Relaxed crystal structures

CuTa2O6 (P21/c), relaxed in r2SCAN:
{"group": "P2_1/n", "cell": {"a": 4.726, "b": 4.743, "c": 9.173, "beta": 91.68}, "sites": [["Cu", "2a", 0, 0, 0], ["Ta", "4e", 0.0006, 0.0283, 0.3323], ["O", "4e", 0.3111, 0.3085, 0.0016], ["O", "4e", 0.3046, 0.3216, 0.3308], ["O", "4e", 0.2933, 0.2647, 0.6847]]}

Ta2Ni3CuAl2 (Pn-3m), relaxed in r2SCAN:
{"group": "Pn-3m", "origin": 2, "cell": {"a": 5.963}, "sites": [["Cu", "2a", 0.25, 0.25, 0.25], ["Ni", "6d", 0.25, 0.75, 0.75], ["Ta", "4b", 0, 0, 0], ["Al", "4c", 0.5, 0.5, 0.5]]}

Ta2Ni3CuGa2 (Pn-3m), relaxed in r2SCAN:
{"group": "Pn-3m", "origin": 2, "cell": {"a": 5.95}, "sites": [["Cu", "2a", 0.25, 0.25, 0.25], ["Ni", "6d", 0.25, 0.75, 0.75], ["Ta", "4b", 0, 0, 0], ["Ga", "4c", 0.5, 0.5, 0.5]]}

TaNi3CuZn2Al (P4/nmm), relaxed in r2SCAN:
{"group": "P4/nmm", "origin": 2, "cell": {"a": 4.211, "c": 11.353}, "sites": [["Cu", "2a", 0.75, 0.25, 0], ["Zn", "2c", 0.25, 0.25, 0.1229], ["Zn", "2c", 0.25, 0.25, 0.8736], ["Ni", "4f", 0.75, 0.25, 0.2494], ["Ta", "2c", 0.25, 0.25, 0.3707], ["Al", "2c", 0.25, 0.25, 0.6301], ["Ni", "2b", 0.75, 0.25, 0.5]]}

TaNi4CuZn4 (R-3m), relaxed in r2SCAN:
{"group": "R-3m", "cell": {"a": 4.127, "c": 25.025}, "sites": [["Ta", "3a", 0, 0, 0], ["Ni", "6c", 0, 0, 0.1006], ["Zn", "6c", 0, 0, 0.2011], ["Ni", "6c", 0, 0, 0.2998], ["Zn", "6c", 0, 0, 0.4005], ["Cu", "3b", 0, 0, 0.5]]}

TaNi4CuZn3Ga (R3m), relaxed in r2SCAN:
{"group": "R3m", "cell": {"a": 4.135, "c": 25.088}, "sites": [["Ta", "3a", 0, 0, 0], ["Ni", "3a", 0, 0, 0.1013], ["Zn", "3a", 0, 0, 0.2023], ["Ni", "3a", 0, 0, 0.3009], ["Ga", "3a", 0, 0, 0.4005], ["Cu", "3a", 0, 0, 0.5009], ["Zn", "3a", 0, 0, 0.6007], ["Ni", "3a", 0, 0, 0.7018], ["Zn", "3a", 0, 0, 0.8008], ["Ni", "3a", 0, 0, 0.8999]]}

TaNi4CuZn2Al2 (R-3m), relaxed in r2SCAN:
{"group": "R-3m", "cell": {"a": 4.142, "c": 25.176}, "sites": [["Ta", "3a", 0, 0, 0], ["Ni", "6c", 0, 0, 0.0999], ["Zn", "6c", 0, 0, 0.2007], ["Ni", "6c", 0, 0, 0.299], ["Al", "6c", 0, 0, 0.4004], ["Cu", "3b", 0, 0, 0.5]]}

Ta2Ni8Cu2Zn5Al3 (R-3m), relaxed in r2SCAN:
{"group": "R-3m", "cell": {"a": 4.135, "c": 50.431}, "sites": [["Al", "3a", 0, 0, 0], ["Ni", "6c", 0, 0, 0.0509], ["Zn", "6c", 0, 0, 0.1005], ["Cu", "6c", 0, 0, 0.1498], ["Zn", "6c", 0, 0, 0.2004], ["Ni", "6c", 0, 0, 0.2497], ["Ta", "6c", 0, 0, 0.2993], ["Ni", "6c", 0, 0, 0.3515], ["Al", "6c", 0, 0, 0.4023], ["Ni", "6c", 0, 0, 0.4507], ["Zn", "3b", 0, 0, 0.5]]}

TaNi3CuZn2Ga (P4/nmm), relaxed in r2SCAN:
{"group": "P4/nmm", "origin": 2, "cell": {"a": 4.188, "c": 11.445}, "sites": [["Cu", "2a", 0.75, 0.25, 0], ["Zn", "2c", 0.25, 0.25, 0.1231], ["Zn", "2c", 0.25, 0.25, 0.874], ["Ni", "4f", 0.75, 0.25, 0.2482], ["Ta", "2c", 0.25, 0.25, 0.3706], ["Ga", "2c", 0.25, 0.25, 0.6285], ["Ni", "2b", 0.75, 0.25, 0.5]]}

Ta2Ni8Cu2Zn5Al3 (R3m), relaxed in r2SCAN:
{"group": "R3m", "cell": {"a": 4.14, "c": 50.249}, "sites": [["Ta", "3a", 0, 0, 0], ["Ni", "3a", 0, 0, 0.0503], ["Zn", "3a", 0, 0, 0.101], ["Ni", "3a", 0, 0, 0.1504], ["Al", "3a", 0, 0, 0.2013], ["Cu", "3a", 0, 0, 0.2513], ["Zn", "3a", 0, 0, 0.3008], ["Ni", "3a", 0, 0, 0.3514], ["Zn", "3a", 0, 0, 0.4003], ["Ni", "3a", 0, 0, 0.4507], ["Ta", "3a", 0, 0, 0.5008], ["Ni", "3a", 0, 0, 0.5509], ["Zn", "3a", 0, 0, 0.6015], ["Ni", "3a", 0, 0, 0.6509], ["Al", "3a", 0, 0, 0.7006], ["Cu", "3a", 0, 0, 0.7505], ["Al", "3a", 0, 0, 0.8004], ["Ni", "3a", 0, 0, 0.851], ["Zn", "3a", 0, 0, 0.9004], ["Ni", "3a", 0, 0, 0.95]]}

Ta2Ni8Cu2Zn5Al3 (R3m), relaxed in PBEsol:
{"group": "R3m", "cell": {"a": 4.128, "c": 50.113}, "sites": [["Ta", "3a", 0, 0, 0], ["Ni", "3a", 0, 0, 0.0504], ["Zn", "3a", 0, 0, 0.1009], ["Ni", "3a", 0, 0, 0.1504], ["Al", "3a", 0, 0, 0.2014], ["Cu", "3a", 0, 0, 0.2514], ["Zn", "3a", 0, 0, 0.301], ["Ni", "3a", 0, 0, 0.3515], ["Zn", "3a", 0, 0, 0.4005], ["Ni", "3a", 0, 0, 0.4507], ["Ta", "3a", 0, 0, 0.5009], ["Ni", "3a", 0, 0, 0.551], ["Zn", "3a", 0, 0, 0.6015], ["Ni", "3a", 0, 0, 0.6509], ["Al", "3a", 0, 0, 0.7007], ["Cu", "3a", 0, 0, 0.7506], ["Al", "3a", 0, 0, 0.8005], ["Ni", "3a", 0, 0, 0.8512], ["Zn", "3a", 0, 0, 0.9005], ["Ni", "3a", 0, 0, 0.95]]}

Ta2Ni8Cu2Zn5Al3 (P4/mmm), relaxed in r2SCAN:
{"group": "P4/mmm", "cell": {"a": 4.185, "c": 14.234}, "sites": [["Cu", "2f", 0, 0.5, 0], ["Zn", "2g", 0, 0, 0.0996], ["Zn", "2h", 0.5, 0.5, 0.1027], ["Ni", "4i", 0, 0.5, 0.2017], ["Ta", "2g", 0, 0, 0.2987], ["Al", "2h", 0.5, 0.5, 0.3001], ["Ni", "4i", 0, 0.5, 0.4001], ["Al", "1b", 0, 0, 0.5], ["Zn", "1d", 0.5, 0.5, 0.5]]}

Ta2Ni8Cu2Zn5Al3 (P-6m2), relaxed in r2SCAN:
{"group": "P-6m2", "cell": {"a": 4.129, "c": 17.256}, "sites": [["Al", "1a", 0, 0, 0], ["Ni", "2h", "1/3", "2/3", 0.0678], ["Ta", "2i", "2/3", "1/3", 0.1034], ["Ni", "2g", 0, 0, 0.1472], ["Al", "2h", "1/3", "2/3", 0.2091], ["Ni", "2i", "2/3", "1/3", 0.2494], ["Zn", "2g", 0, 0, 0.2924], ["Ni", "2h", "1/3", "2/3", 0.3519], ["Zn", "2i", "2/3", "1/3", 0.3957], ["Cu", "2g", 0, 0, 0.431], ["Zn", "1d", "1/3", "2/3", 0.5]]}

Ta2Ni8Cu2Zn5Al3 (P4mm), relaxed in r2SCAN:
{"group": "P4mm", "cell": {"a": 4.171, "c": 14.275}, "sites": [["Cu", "2c", 0.5, 0, 0], ["Zn", "1a", 0, 0, 0.0996], ["Zn", "1b", 0.5, 0.5, 0.1024], ["Ni", "2c", 0.5, 0, 0.2001], ["Ta", "1a", 0, 0, 0.2989], ["Al", "1b", 0.5, 0.5, 0.2988], ["Ni", "2c", 0.5, 0, 0.4037], ["Al", "1a", 0, 0, 0.5082], ["Ta", "1b", 0.5, 0.5, 0.5074], ["Ni", "2c", 0.5, 0, 0.6083], ["Zn", "1a", 0, 0, 0.7065], ["Al", "1b", 0.5, 0.5, 0.7101], ["Ni", "2c", 0.5, 0, 0.8027], ["Zn", "1a", 0, 0, 0.8983], ["Zn", "1b", 0.5, 0.5, 0.9006]]}
